Relaxed surfaces of V2CrLi3O6 (C2/m)

Miller indices refer to the conventional cell with roughly a = 5.0 Å, b = 8.7 Å, c = 5.1 Å, beta = 109.3°. A slab's termination, or an adsorbate's site, needn't be the most stable one. Unless it was free, the lattice is the bulk crystal's, which may come from another functional.

A (131) slab with H added as an adsorbate (8 Cr, 1 H, 24 Li, 48 O and 16 V atoms, net moment 1 μB), relaxed in r2SCAN+rVV10+U with the first 24 atoms held:
97
Lattice="8.7195 0 0 -2.9029 11.6654 0 0 0 20.9176" pbc="T T F"
O 2.178 4.929 6.01
O 5.086 4.93 6.049
O 5.088 10.762 6.012
Li 0.753 0.636 6.132
Li 3.627 0.587 6.128
Li 6.514 0.655 6.08
O 5.095 2.234 6.106
V 3.64 3.644 6.143
O -0.736 4.93 6.058
Li 6.531 6.422 6.133
Li 0.726 6.491 6.08
Li 3.654 6.467 6.127
O -0.715 8.067 6.133
O 2.173 8.063 6.13
O -0.719 10.758 6.051
O 2.175 10.763 6.053
O 2.17 2.223 6.177
O 7.982 2.233 6.156
Cr 6.531 3.628 6.199
V 0.721 3.665 6.16
O 5.083 8.056 6.178
V -2.174 9.485 6.152
Cr 0.731 9.459 6.198
V 3.626 9.49 6.154
O 3.63 3.516 8.144
O 6.515 3.547 8.117
Li 5.08 5.1 8.134
O -2.184 9.349 8.15
O 0.726 9.375 8.116
Li -0.711 10.946 8.134
O 0.749 0.762 8.246
O 3.627 0.766 8.188
O 6.528 0.76 8.238
Cr 2.188 2.142 8.159
V 5.077 2.132 8.155
V 7.983 2.133 8.174
O 0.732 3.505 8.157
Li 2.177 5.043 8.189
Li -0.73 5.077 8.177
O 0.726 6.597 8.23
O 3.646 6.6 8.195
O 6.529 6.61 8.219
V -0.723 7.97 8.165
V 2.181 7.967 8.158
Cr 5.083 7.979 8.158
O 3.637 9.344 8.151
Li 2.185 10.915 8.186
Li 5.074 10.901 8.203
Li -2.198 9.486 10.137
O 2.194 2.089 10.187
O 5.073 2.088 10.216
O 7.957 2.112 10.204
Li 0.72 3.631 10.227
Li 3.629 3.598 10.249
V 3.624 6.557 10.247
O -0.711 7.935 10.226
O 2.169 7.926 10.21
O 5.08 7.943 10.195
Li 3.634 9.486 10.246
V 0.738 0.719 10.295
V 3.637 0.707 10.265
Cr 6.526 0.724 10.272
Li 6.526 3.588 10.283
O -0.726 5.191 10.27
O 2.173 5.181 10.263
O 5.078 5.161 10.303
Cr 0.729 6.548 10.253
V 6.538 6.569 10.272
Li 0.758 9.452 10.307
O -0.704 10.937 10.345
O 2.188 11.005 10.282
O 5.102 11.022 10.278
Cr 5.077 5.071 12.222
O 0.728 6.483 12.238
Li -0.532 8.061 12.211
O 0.772 0.649 12.268
O 3.619 0.647 12.319
O 6.503 0.76 12.255
Li 2.206 2.212 12.335
Li 7.95 2.245 12.283
Li 5.088 2.26 12.295
V 2.181 5.038 12.264
V -0.744 5.05 12.269
O 3.631 6.458 12.288
O 6.52 6.473 12.294
Li 4.913 8.008 12.266
Li 2.183 8.098 12.317
V 2.265 10.888 12.308
Cr -0.638 10.964 12.264
V 4.972 10.96 12.317
O 0.718 3.779 12.415
O 3.632 3.768 12.366
O 6.529 3.785 12.374
O 0.724 9.617 12.429
O 3.625 9.504 12.461
O -2.132 9.543 12.583
H -2.101 9.24 13.499

A (131) slab with H added as an adsorbate (8 Cr, 1 H, 24 Li, 48 O and 16 V atoms, net moment 1 μB), relaxed in r2SCAN+rVV10+U with the first 24 atoms held:
97
Lattice="8.7195 0 0 -2.9029 11.6654 0 0 0 20.9176" pbc="T T F"
O 2.178 4.929 6.01
O 5.086 4.93 6.049
O 5.088 10.762 6.012
Li 0.753 0.636 6.132
Li 3.627 0.587 6.128
Li 6.514 0.655 6.08
O 5.095 2.234 6.106
V 3.64 3.644 6.143
O -0.736 4.93 6.058
Li 6.531 6.422 6.133
Li 0.726 6.491 6.08
Li 3.654 6.467 6.127
O -0.715 8.067 6.133
O 2.173 8.063 6.13
O -0.719 10.758 6.051
O 2.175 10.763 6.053
O 2.17 2.223 6.177
O 7.982 2.233 6.156
Cr 6.531 3.628 6.199
V 0.721 3.665 6.16
O 5.083 8.056 6.178
V -2.174 9.485 6.152
Cr 0.731 9.459 6.198
V 3.626 9.49 6.154
O 3.629 3.52 8.144
O 6.521 3.545 8.116
Li 5.09 5.104 8.143
O 0.73 9.376 8.118
Li -0.717 10.933 8.14
O 0.746 0.77 8.229
O 3.628 0.775 8.187
O 6.525 0.764 8.231
Cr 2.191 2.147 8.156
V 5.079 2.143 8.159
V 7.98 2.131 8.163
O 0.731 3.507 8.151
Li -0.736 5.095 8.173
Li 2.182 5.065 8.197
O 0.726 6.594 8.245
O 3.643 6.592 8.226
O 6.531 6.597 8.198
V -0.728 7.965 8.16
V 2.177 7.964 8.168
Cr 5.092 7.971 8.162
O -2.185 9.344 8.151
O 3.638 9.34 8.153
Li 2.18 10.911 8.169
Li 5.083 10.876 8.198
Li 0.732 3.689 10.096
O 2.191 2.111 10.193
O 5.084 2.092 10.225
O 7.964 2.111 10.206
O -0.729 7.926 10.211
O 2.166 7.93 10.22
O 5.1 7.926 10.185
Li -2.177 9.439 10.245
Li 3.633 9.464 10.227
V 0.732 0.738 10.268
V 3.64 0.724 10.252
Cr 6.524 0.718 10.254
Li 3.619 3.643 10.278
Li 6.543 3.619 10.31
O 5.104 5.146 10.315
O -0.702 5.158 10.304
O 2.144 5.169 10.291
V 6.544 6.546 10.268
Cr 0.722 6.554 10.288
V 3.632 6.553 10.274
Li 0.731 9.421 10.284
O -0.701 10.988 10.302
O 2.182 11.011 10.27
O 5.081 11.031 10.264
O 6.542 0.647 12.238
Li 7.799 2.213 12.212
Cr 5.088 5.059 12.246
Cr -0.72 10.905 12.22
O 0.73 0.625 12.265
O 3.624 0.637 12.311
Li 2.373 2.198 12.253
Li 5.085 2.308 12.304
V -0.732 5.136 12.334
V 2.167 5.113 12.326
O 3.659 6.483 12.266
O 6.516 6.478 12.314
O 0.711 6.58 12.275
Li 5.115 8.025 12.331
Li -0.704 8.112 12.293
Li 2.136 8.069 12.294
V 2.173 10.89 12.274
V 5.092 10.86 12.26
O 3.65 3.768 12.405
O 6.531 3.771 12.412
O -2.168 9.603 12.364
O 0.727 9.616 12.377
O 3.632 9.609 12.419
O 0.707 3.594 12.658
H 0.702 3.298 13.577

A (131) slab with H added as an adsorbate (8 Cr, 1 H, 24 Li, 48 O and 16 V atoms, net moment 1 μB), relaxed in r2SCAN+rVV10+U with the first 24 atoms held:
97
Lattice="8.7195 0 0 -2.9029 11.6654 0 0 0 20.9176" pbc="T T F"
O 2.178 4.929 6.01
O 5.086 4.93 6.049
O 5.088 10.762 6.012
Li 0.753 0.636 6.132
Li 3.627 0.587 6.128
Li 6.514 0.655 6.08
O 5.095 2.234 6.106
V 3.64 3.644 6.143
O -0.736 4.93 6.058
Li 6.531 6.422 6.133
Li 0.726 6.491 6.08
Li 3.654 6.467 6.127
O -0.715 8.067 6.133
O 2.173 8.063 6.13
O -0.719 10.758 6.051
O 2.175 10.763 6.053
O 2.17 2.223 6.177
O 7.982 2.233 6.156
Cr 6.531 3.628 6.199
V 0.721 3.665 6.16
O 5.083 8.056 6.178
V -2.174 9.485 6.152
Cr 0.731 9.459 6.198
V 3.626 9.49 6.154
O 3.627 3.515 8.142
O 6.517 3.541 8.114
O 0.733 9.378 8.12
O 3.63 9.353 8.15
Li -0.715 10.943 8.129
O 0.746 0.76 8.221
O 3.63 0.77 8.193
O 6.523 0.761 8.237
Cr 2.189 2.144 8.159
V 5.078 2.141 8.161
V 7.981 2.132 8.165
O 0.734 3.502 8.157
Li 2.193 5.042 8.203
Li -0.725 5.064 8.197
Li 5.067 5.094 8.161
O 0.737 6.591 8.231
O 3.636 6.61 8.205
O 6.525 6.614 8.226
V -0.719 7.964 8.154
V 2.178 7.966 8.164
Cr 5.078 7.985 8.166
O -2.183 9.344 8.151
Li 2.184 10.92 8.168
Li 5.077 10.889 8.191
O 2.187 2.091 10.188
O 5.083 2.089 10.234
O 7.966 2.088 10.198
Li 0.704 3.628 10.218
O 5.066 5.186 10.207
V 6.495 6.507 10.248
V 3.667 6.565 10.245
O -0.732 7.875 10.197
O 2.168 7.92 10.23
O 5.049 7.98 10.195
Li 0.722 9.443 10.24
Li -2.18 9.455 10.203
Li 3.628 9.476 10.219
V 0.732 0.727 10.255
V 3.636 0.728 10.261
Cr 6.526 0.718 10.262
Li 6.486 3.623 10.311
Li 3.672 3.658 10.294
O -0.696 5.146 10.262
O 2.209 5.185 10.312
Cr 0.732 6.519 10.26
O -0.7 10.974 10.294
O 2.18 11.005 10.282
O 5.078 11.023 10.269
O 6.542 0.627 12.249
O 0.736 6.454 12.245
Li 1.946 8.119 12.17
Li 5.322 8.151 12.171
Cr -0.719 10.892 12.21
O 0.734 0.616 12.261
O 3.623 0.609 12.32
Li 7.944 2.238 12.294
Li 5.092 2.282 12.297
V 2.118 4.933 12.304
V -0.777 5.044 12.258
O 6.539 6.49 12.259
Li -0.72 8.082 12.266
O -2.166 9.596 12.343
V 2.176 10.876 12.282
V 5.08 10.872 12.266
Li 2.239 2.164 12.358
O 0.694 3.733 12.414
O 3.581 3.726 12.409
O 6.577 3.714 12.38
O 0.715 9.584 12.354
O 3.638 9.582 12.435
Cr 5.112 5.036 12.513
O 3.6 6.482 12.455
H 3.635 7.079 13.21

A (131) slab with H added as an adsorbate (8 Cr, 1 H, 24 Li, 48 O and 16 V atoms, net moment 1 μB), relaxed in r2SCAN+rVV10+U with the first 24 atoms held:
97
Lattice="8.7195 0 0 -2.9029 11.6654 0 0 0 20.9176" pbc="T T F"
O 2.178 4.929 6.01
O 5.086 4.93 6.049
O 5.088 10.762 6.012
Li 0.753 0.636 6.132
Li 3.627 0.587 6.128
Li 6.514 0.655 6.08
O 5.095 2.234 6.106
V 3.64 3.644 6.143
O -0.736 4.93 6.058
Li 6.531 6.422 6.133
Li 0.726 6.491 6.08
Li 3.654 6.467 6.127
O -0.715 8.067 6.133
O 2.173 8.063 6.13
O -0.719 10.758 6.051
O 2.175 10.763 6.053
O 2.17 2.223 6.177
O 7.982 2.233 6.156
Cr 6.531 3.628 6.199
V 0.721 3.665 6.16
O 5.083 8.056 6.178
V -2.174 9.485 6.152
Cr 0.731 9.459 6.198
V 3.626 9.49 6.154
O 3.628 3.518 8.145
O 6.515 3.545 8.117
Li 5.077 5.12 8.124
O -2.177 9.355 8.148
O 0.729 9.369 8.118
Li -0.717 10.934 8.119
O 0.748 0.764 8.22
O 3.63 0.772 8.193
O 6.524 0.765 8.237
Cr 2.187 2.147 8.156
V 5.077 2.139 8.159
V 7.983 2.133 8.16
O 0.73 3.501 8.157
Li -0.746 5.092 8.182
Li 2.197 5.064 8.217
O 0.729 6.585 8.245
O 3.653 6.6 8.202
O 6.52 6.604 8.182
V -0.733 7.957 8.164
V 2.186 7.958 8.17
Cr 5.09 7.983 8.167
O 3.633 9.353 8.152
Li 2.187 10.905 8.163
Li 5.079 10.879 8.183
O 2.192 2.099 10.19
O 5.084 2.087 10.233
O 7.965 2.1 10.199
Li 0.709 3.657 10.196
Li 3.617 3.653 10.228
O -0.716 7.917 10.217
O 2.146 7.937 10.223
O 5.112 8.034 10.198
Li 0.718 9.43 10.227
Li -2.16 9.457 10.192
Li 3.647 9.463 10.211
V 0.733 0.735 10.251
V 3.639 0.727 10.258
Cr 6.528 0.72 10.26
Li 6.519 3.604 10.253
O 5.08 5.08 10.347
O -0.725 5.168 10.289
O 2.17 5.176 10.32
Cr 0.721 6.541 10.26
V 6.477 6.546 10.255
V 3.691 6.582 10.264
O -0.701 10.986 10.303
O 2.184 11.011 10.286
O 5.083 11.037 10.276
Li 1.97 8.14 12.157
Li 5.342 8.173 12.16
Cr -0.711 10.907 12.218
O 0.739 0.633 12.265
O 3.633 0.629 12.321
O 6.546 0.64 12.251
Li 2.215 2.157 12.334
Li 5.074 2.239 12.288
Li 7.954 2.233 12.268
V 2.085 4.952 12.292
Cr 5.109 5.006 12.252
V -0.773 5.07 12.266
O 0.73 6.457 12.273
Li -0.715 8.118 12.25
V 2.183 10.882 12.282
V 5.089 10.882 12.269
O 0.675 3.729 12.408
O 6.521 3.743 12.378
O 3.609 3.772 12.435
O 6.491 6.446 12.362
O 3.624 6.463 12.446
O -2.153 9.615 12.372
O 0.722 9.601 12.376
O 3.645 9.589 12.444
H 3.714 7.054 13.202

A (131) slab with H added as an adsorbate (8 Cr, 1 H, 24 Li, 48 O and 16 V atoms, net moment 1 μB), relaxed in r2SCAN+rVV10+U with the first 24 atoms held:
97
Lattice="8.7195 0 0 -2.9029 11.6654 0 0 0 20.9176" pbc="T T F"
O 2.178 4.929 6.01
O 5.086 4.93 6.049
O 5.088 10.762 6.012
Li 0.753 0.636 6.132
Li 3.627 0.587 6.128
Li 6.514 0.655 6.08
O 5.095 2.234 6.106
V 3.64 3.644 6.143
O -0.736 4.93 6.058
Li 6.531 6.422 6.133
Li 0.726 6.491 6.08
Li 3.654 6.467 6.127
O -0.715 8.067 6.133
O 2.173 8.063 6.13
O -0.719 10.758 6.051
O 2.175 10.763 6.053
O 2.17 2.223 6.177
O 7.982 2.233 6.156
Cr 6.531 3.628 6.199
V 0.721 3.665 6.16
O 5.083 8.056 6.178
V -2.174 9.485 6.152
Cr 0.731 9.459 6.198
V 3.626 9.49 6.154
O 3.632 3.528 8.143
O 6.525 3.531 8.118
Li 5.085 5.102 8.121
O 0.731 9.373 8.119
Li -0.723 10.95 8.127
O 0.743 0.771 8.178
O 3.621 0.771 8.182
Cr 2.181 2.144 8.168
V 5.067 2.134 8.165
V 8.004 2.128 8.169
O 0.734 3.524 8.153
Li -0.726 5.077 8.164
Li 2.176 5.053 8.176
O 0.727 6.597 8.238
O 3.643 6.6 8.217
O 6.523 6.601 8.198
V -0.731 7.967 8.156
V 2.18 7.968 8.167
Cr 5.087 7.979 8.159
O -2.188 9.345 8.151
O 3.634 9.344 8.154
Li 2.166 10.919 8.192
Li 5.103 10.892 8.211
O 6.525 0.75 8.268
Cr 6.533 0.745 10.24
O 5.094 2.1 10.225
O 7.98 2.103 10.209
O 2.181 2.188 10.196
Li 3.596 3.63 10.193
Li 0.762 3.655 10.178
O -0.727 7.913 10.209
O 2.16 7.932 10.23
O 5.092 7.933 10.192
Li -2.174 9.45 10.221
Li 3.633 9.517 10.223
V 0.793 0.711 10.255
V 3.568 0.713 10.263
Li 6.533 3.58 10.274
O -0.73 5.177 10.282
O 2.174 5.198 10.272
O 5.09 5.154 10.317
Cr 0.72 6.55 10.262
V 3.631 6.571 10.262
V 6.536 6.551 10.257
Li 0.713 9.427 10.257
O -0.721 10.889 10.318
O 2.214 11.023 10.32
O 5.052 11.023 10.315
Li -0.428 2.289 12.138
Li 4.835 2.352 12.137
Cr 5.086 5.063 12.234
O 0.715 6.47 12.249
Cr -0.726 10.917 12.227
O 6.543 0.678 12.325
Li 2.204 2.221 12.313
V -0.756 5.04 12.281
V 2.172 5.05 12.268
O 3.64 6.471 12.285
O 6.523 6.451 12.316
Li 2.152 8.028 12.296
Li -0.719 8.084 12.271
V 2.096 10.824 12.297
V 5.171 10.814 12.29
O 0.729 0.622 12.367
O 3.625 0.624 12.374
O 6.522 3.738 12.396
O 0.73 3.771 12.419
O 3.618 3.78 12.38
Li 5.105 8 12.35
O -2.157 9.56 12.362
O 0.705 9.566 12.37
O 3.633 9.651 12.498
H 6.539 1.377 12.99

A (131) slab with H added as an adsorbate (8 Cr, 1 H, 24 Li, 48 O and 16 V atoms, net moment 1 μB), relaxed in r2SCAN+rVV10+U with the first 24 atoms held:
97
Lattice="8.7195 0 0 -2.9029 11.6654 0 0 0 20.9176" pbc="T T F"
O 2.178 4.929 6.01
O 5.086 4.93 6.049
O 5.088 10.762 6.012
Li 0.753 0.636 6.132
Li 3.627 0.587 6.128
Li 6.514 0.655 6.08
O 5.095 2.234 6.106
V 3.64 3.644 6.143
O -0.736 4.93 6.058
Li 6.531 6.422 6.133
Li 0.726 6.491 6.08
Li 3.654 6.467 6.127
O -0.715 8.067 6.133
O 2.173 8.063 6.13
O -0.719 10.758 6.051
O 2.175 10.763 6.053
O 2.17 2.223 6.177
O 7.982 2.233 6.156
Cr 6.531 3.628 6.199
V 0.721 3.665 6.16
O 5.083 8.056 6.178
V -2.174 9.485 6.152
Cr 0.731 9.459 6.198
V 3.626 9.49 6.154
O 3.634 3.521 8.145
O 6.522 3.537 8.119
Li 5.073 5.088 8.127
O -2.187 9.347 8.147
O 0.728 9.374 8.119
Li -0.721 10.968 8.111
O 6.53 0.748 8.243
O 0.747 0.764 8.192
O 3.617 0.765 8.189
Cr 2.18 2.144 8.172
V 5.073 2.127 8.166
V 7.997 2.125 8.17
O 0.73 3.518 8.156
Li 2.184 5.036 8.184
Li -0.721 5.063 8.172
O 0.728 6.6 8.234
O 3.644 6.604 8.193
O 6.525 6.608 8.22
V -0.724 7.969 8.159
V 2.183 7.967 8.159
Cr 5.08 7.979 8.155
O 3.637 9.346 8.151
Li 2.167 10.931 8.186
Li 5.096 10.922 8.181
Li -2.207 9.499 10.105
O 5.099 2.084 10.223
O 7.977 2.092 10.212
O 2.172 2.184 10.202
Li 0.743 3.621 10.21
Li 3.625 3.58 10.24
V 3.625 6.562 10.248
O -0.713 7.929 10.22
O 2.175 7.934 10.221
O 5.077 7.951 10.199
Li 3.647 9.52 10.186
V 0.789 0.715 10.279
V 3.566 0.709 10.272
Cr 6.533 0.722 10.254
Li 6.525 3.57 10.268
O -0.722 5.196 10.27
O 2.179 5.194 10.272
O 5.074 5.17 10.311
Cr 0.732 6.551 10.251
V 6.538 6.566 10.262
Li 0.72 9.457 10.254
O 2.205 10.989 10.303
O 5.087 10.99 10.33
O -0.757 10.866 10.378
Cr 5.08 5.078 12.226
O 0.73 6.491 12.241
Li -0.558 8.032 12.204
O 6.54 0.684 12.259
Li 2.186 2.238 12.307
Li 5.077 2.286 12.252
Li 8.008 2.274 12.251
V 2.186 5.045 12.269
V -0.738 5.052 12.265
O 3.631 6.481 12.305
O 6.526 6.484 12.289
Li 2.169 8.049 12.298
Li 4.954 7.99 12.256
V 2.169 10.872 12.27
Cr -0.661 10.967 12.279
V 5.006 11.003 12.32
O 0.75 0.607 12.384
O 3.632 0.625 12.379
O 0.72 3.786 12.427
O 3.637 3.782 12.383
O 6.53 3.787 12.371
O 0.726 9.597 12.416
O 3.654 9.635 12.504
O -2.169 9.552 12.611
H -2.163 9.298 13.543

A (131) slab with H added as an adsorbate (8 Cr, 1 H, 24 Li, 48 O and 16 V atoms, net moment 1 μB), relaxed in r2SCAN+rVV10+U with the first 24 atoms held:
97
Lattice="8.7195 0 0 -2.9029 11.6654 0 0 0 20.9176" pbc="T T F"
O 2.178 4.929 6.01
O 5.086 4.93 6.049
O 5.088 10.762 6.012
Li 0.753 0.636 6.132
Li 3.627 0.587 6.128
Li 6.514 0.655 6.08
O 5.095 2.234 6.106
V 3.64 3.644 6.143
O -0.736 4.93 6.058
Li 6.531 6.422 6.133
Li 0.726 6.491 6.08
Li 3.654 6.467 6.127
O -0.715 8.067 6.133
O 2.173 8.063 6.13
O -0.719 10.758 6.051
O 2.175 10.763 6.053
O 2.17 2.223 6.177
O 7.982 2.233 6.156
Cr 6.531 3.628 6.199
V 0.721 3.665 6.16
O 5.083 8.056 6.178
V -2.174 9.485 6.152
Cr 0.731 9.459 6.198
V 3.626 9.49 6.154
O 3.626 3.515 8.14
O 6.523 3.54 8.113
O 0.731 9.373 8.121
Li -0.72 10.93 8.139
O 0.746 0.769 8.228
O 3.629 0.774 8.19
O 6.524 0.764 8.234
Cr 2.19 2.145 8.157
V 5.079 2.143 8.159
V 7.98 2.132 8.166
O 0.731 3.507 8.155
Li -0.736 5.09 8.17
Li 2.185 5.06 8.19
Li 5.083 5.108 8.152
O 0.728 6.585 8.249
O 3.634 6.603 8.204
O 6.534 6.606 8.197
V -0.726 7.965 8.164
V 2.178 7.963 8.167
Cr 5.087 7.976 8.163
O -2.182 9.347 8.152
O 3.634 9.346 8.153
Li 2.185 10.909 8.169
Li 5.082 10.876 8.198
Li 0.723 3.672 10.126
O 2.192 2.103 10.193
O 5.083 2.097 10.237
O 7.966 2.108 10.211
O 5.085 5.169 10.197
O -0.725 7.898 10.217
O 2.176 7.896 10.227
O 5.09 7.95 10.187
Li -2.183 9.427 10.245
Li 3.643 9.455 10.229
V 0.731 0.734 10.264
V 3.64 0.722 10.254
Cr 6.524 0.72 10.255
Li 6.478 3.649 10.308
Li 3.669 3.666 10.267
O -0.712 5.148 10.319
O 2.155 5.145 10.319
Cr 0.724 6.527 10.285
V 3.668 6.527 10.254
V 6.499 6.525 10.252
Li 0.734 9.404 10.281
O -0.702 10.984 10.306
O 2.183 11.01 10.272
O 5.08 11.033 10.266
O 6.538 0.647 12.24
Li 7.803 2.199 12.208
Cr -0.721 10.898 12.22
O 0.734 0.636 12.27
O 3.625 0.625 12.313
Li 2.356 2.168 12.251
Li 5.084 2.292 12.311
V -0.854 5.143 12.324
V 2.298 5.127 12.322
O 0.727 6.442 12.271
O 3.627 6.515 12.309
O 6.532 6.52 12.32
Li 5.093 8.046 12.339
Li -0.724 8.125 12.267
Li 2.156 8.071 12.277
V 2.174 10.882 12.272
V 5.091 10.868 12.26
O -2.173 9.607 12.362
O 0.729 9.596 12.365
O 3.638 9.607 12.416
O 3.578 3.735 12.453
O 6.584 3.742 12.452
Cr 5.082 5.092 12.532
O 0.722 3.738 12.617
H 0.711 3.427 13.531

A (131) slab with H added as an adsorbate (8 Cr, 1 H, 24 Li, 48 O and 16 V atoms, net moment 1 μB), relaxed in r2SCAN+rVV10+U with the first 24 atoms held:
97
Lattice="8.7195 0 0 -2.9029 11.6654 0 0 0 20.9176" pbc="T T F"
O 2.178 4.929 6.01
O 5.086 4.93 6.049
O 5.088 10.762 6.012
Li 0.753 0.636 6.132
Li 3.627 0.587 6.128
Li 6.514 0.655 6.08
O 5.095 2.234 6.106
V 3.64 3.644 6.143
O -0.736 4.93 6.058
Li 6.531 6.422 6.133
Li 0.726 6.491 6.08
Li 3.654 6.467 6.127
O -0.715 8.067 6.133
O 2.173 8.063 6.13
O -0.719 10.758 6.051
O 2.175 10.763 6.053
O 2.17 2.223 6.177
O 7.982 2.233 6.156
Cr 6.531 3.628 6.199
V 0.721 3.665 6.16
O 5.083 8.056 6.178
V -2.174 9.485 6.152
Cr 0.731 9.459 6.198
V 3.626 9.49 6.154
O 3.635 3.52 8.144
O 6.523 3.543 8.122
Li 5.072 5.097 8.135
O -2.191 9.34 8.144
O 0.73 9.368 8.114
O 0.738 0.776 8.234
O 3.631 0.775 8.183
O 6.531 0.752 8.236
Cr 2.19 2.145 8.17
V 5.079 2.131 8.157
V 7.987 2.134 8.163
O 0.733 3.511 8.159
Li 2.184 5.046 8.188
Li -0.72 5.073 8.182
O 0.727 6.597 8.235
O 3.641 6.602 8.191
O 6.524 6.606 8.228
V -0.722 7.97 8.162
V 2.182 7.967 8.162
Cr 5.078 7.978 8.158
O 3.635 9.346 8.151
Li 2.169 10.916 8.178
Li 5.075 10.897 8.189
Li -0.706 10.953 8.153
Li -2.154 9.523 10.102
O 2.217 2.129 10.195
O 5.093 2.07 10.219
O 7.992 2.053 10.204
Li 0.758 3.619 10.224
Li 3.635 3.59 10.245
O -0.712 7.94 10.224
O 2.179 7.927 10.222
O 5.075 7.942 10.201
Li 3.629 9.497 10.215
O -0.737 10.985 10.207
V 0.769 0.685 10.277
V 3.596 0.695 10.262
Cr 6.527 0.701 10.255
Li 6.519 3.576 10.28
O -0.722 5.196 10.267
O 2.177 5.185 10.272
O 5.068 5.157 10.308
Cr 0.732 6.553 10.255
V 3.626 6.558 10.252
V 6.535 6.569 10.268
Li 0.681 9.477 10.308
O 2.179 10.996 10.287
O 5.074 10.966 10.314
O 6.536 0.662 12.244
Cr 5.079 5.067 12.224
O 0.727 6.478 12.241
Li -0.551 8.054 12.232
O 0.703 0.639 12.278
O 3.664 0.665 12.34
Li 2.225 2.22 12.316
Li 7.998 2.248 12.27
Li 5.064 2.252 12.283
V -0.733 5.041 12.26
V 2.189 5.043 12.27
O 3.636 6.469 12.313
O 6.526 6.467 12.28
Li 4.942 7.996 12.273
Li 2.159 8.069 12.309
V 2.12 10.874 12.291
V 4.998 10.968 12.308
O 0.723 3.773 12.408
O 3.636 3.773 12.376
O 6.533 3.772 12.36
O 0.755 9.559 12.408
O 3.644 9.628 12.484
Cr -0.681 10.966 12.531
O -2.209 9.536 12.695
H -2.232 9.281 13.626

A (131) slab (8 Cr, 24 Li, 48 O and 16 V atoms), relaxed in r2SCAN+rVV10+U with the first 24 atoms held:
96
Lattice="8.7195 0 0 -2.9029 11.6654 0 0 0 20.9176" pbc="T T F"
O 2.178 4.929 6.01
O 5.086 4.93 6.049
O 5.088 10.762 6.012
Li 0.753 0.636 6.132
Li 3.627 0.587 6.128
Li 6.514 0.655 6.08
O 5.095 2.234 6.106
V 3.64 3.644 6.143
O -0.736 4.93 6.058
Li 6.531 6.422 6.133
Li 0.726 6.491 6.08
Li 3.654 6.467 6.127
O -0.715 8.067 6.133
O 2.173 8.063 6.13
O -0.719 10.758 6.051
O 2.175 10.763 6.053
O 2.17 2.223 6.177
O 7.982 2.233 6.156
Cr 6.531 3.628 6.199
V 0.721 3.665 6.16
O 5.083 8.056 6.178
V -2.174 9.485 6.152
Cr 0.731 9.459 6.198
V 3.626 9.49 6.154
O 3.629 3.517 8.145
O 6.516 3.545 8.118
Li 5.072 5.104 8.136
O 0.735 9.374 8.117
Li -0.717 10.935 8.137
O 0.747 0.762 8.221
O 3.629 0.771 8.193
O 6.525 0.763 8.236
Cr 2.187 2.144 8.158
V 5.079 2.137 8.158
V 7.983 2.132 8.165
O 0.731 3.504 8.157
Li -0.723 5.078 8.179
Li 2.184 5.051 8.196
O 0.731 6.596 8.236
O 3.64 6.6 8.195
O 6.522 6.601 8.219
V -0.724 7.969 8.162
V 2.183 7.962 8.162
Cr 5.08 7.978 8.159
O -2.186 9.342 8.152
O 3.634 9.347 8.152
Li 2.183 10.913 8.174
Li 5.081 10.882 8.195
O 2.189 2.095 10.188
O 5.084 2.088 10.23
O 7.966 2.099 10.203
Li 0.732 3.642 10.23
O -0.706 7.925 10.209
O 2.176 7.926 10.226
O 5.074 7.932 10.188
Li -2.178 9.449 10.245
Li 3.631 9.475 10.228
V 0.731 0.728 10.259
V 3.635 0.722 10.263
Cr 6.527 0.717 10.266
Li 3.628 3.611 10.251
Li 6.525 3.59 10.284
O 5.065 5.149 10.307
O -0.721 5.187 10.267
O 2.18 5.177 10.277
Cr 0.731 6.549 10.266
V 3.629 6.56 10.263
V 6.533 6.56 10.261
Li 0.735 9.422 10.288
O -0.704 10.978 10.304
O 2.181 11.007 10.282
O 5.079 11.023 10.266
O 6.547 0.636 12.246
Cr 5.076 5.066 12.226
O 0.727 6.469 12.247
Cr -0.721 10.897 12.223
O 0.734 0.628 12.264
O 3.621 0.625 12.318
Li 2.207 2.202 12.345
Li 7.962 2.223 12.289
Li 5.086 2.269 12.296
V -0.729 5.04 12.266
V 2.189 5.036 12.277
O 3.637 6.459 12.316
O 6.526 6.459 12.27
Li 5.077 8.036 12.34
Li -0.71 8.109 12.286
Li 2.166 8.051 12.307
V 2.169 10.879 12.284
V 5.09 10.859 12.265
O 0.722 3.764 12.41
O 3.635 3.757 12.376
O 6.53 3.77 12.368
O -2.173 9.593 12.36
O 0.722 9.595 12.381
O 3.632 9.598 12.424
